Relaxed point defects in Ta3Sb (Pm-3n)

Each is one defect in a periodic cell, named by the atoms that it adds and removes. Nearby atoms may have rearranged, and its site needn't be the most stable one. Unless it was free, the lattice is the bulk crystal's, which may come from another functional.

One interstitial O atom (OSb16Ta48), relaxed in r2SCAN with the lattice free:
65
Lattice="10.5558 0 0 0 10.6032 0 0 0 10.5558" pbc="T T T"
Ta 2.628 9.263 0.018
Ta 7.933 9.263 0.018
Ta 5.28 2.626 1.294
Ta 0.002 2.854 1.273
Ta 5.28 7.923 1.3
Ta 0.002 7.962 1.307
O 0.002 1.319 2.623
Sb 2.716 2.629 2.623
Sb 7.845 2.629 2.623
Ta 1.318 5.279 2.623
Ta 3.966 5.271 2.623
Ta 6.595 5.271 2.623
Ta 9.243 5.279 2.623
Sb 2.671 7.859 2.623
Sb 7.89 7.859 2.623
Ta 1.352 10.387 2.623
Ta 9.209 10.387 2.623
Ta 3.969 10.555 2.623
Ta 6.591 10.555 2.623
Ta 5.28 7.923 3.945
Ta 0.002 7.962 3.938
Ta 5.28 2.626 3.951
Ta 0.002 2.854 3.972
Ta 2.607 3.977 5.248
Ta 7.954 3.977 5.248
Ta 2.628 9.263 5.227
Ta 7.933 9.263 5.227
Sb 0.002 0.008 5.336
Ta 2.655 1.319 5.276
Ta 7.905 1.319 5.276
Sb 5.28 5.266 5.259
Sb 0.002 5.381 5.291
Ta 2.673 6.62 5.293
Ta 7.888 6.62 5.293
Sb 5.28 10.576 5.266
Ta 5.28 2.63 6.581
Ta 0.002 2.686 6.589
Ta 5.28 7.929 6.584
Ta 0.002 7.969 6.586
Ta 1.331 0.011 7.9
Ta 3.961 0.008 7.9
Ta 6.6 0.008 7.9
Ta 9.23 0.011 7.9
Sb 2.646 2.664 7.9
Sb 7.915 2.664 7.9
Ta 1.325 5.317 7.9
Ta 3.964 5.311 7.9
Ta 6.597 5.311 7.9
Ta 9.236 5.317 7.9
Sb 2.638 7.974 7.9
Sb 7.922 7.974 7.9
Ta 5.28 2.63 9.22
Ta 0.002 2.686 9.212
Ta 5.28 7.929 9.217
Ta 0.002 7.969 9.215
Sb 0.002 0.008 10.465
Ta 2.655 1.319 10.525
Ta 7.905 1.319 10.525
Sb 5.28 5.266 10.542
Sb 0.002 5.381 10.51
Ta 2.673 6.62 10.508
Ta 7.888 6.62 10.508
Sb 5.28 10.576 10.535
Ta 2.607 3.977 10.553
Ta 7.954 3.977 10.553
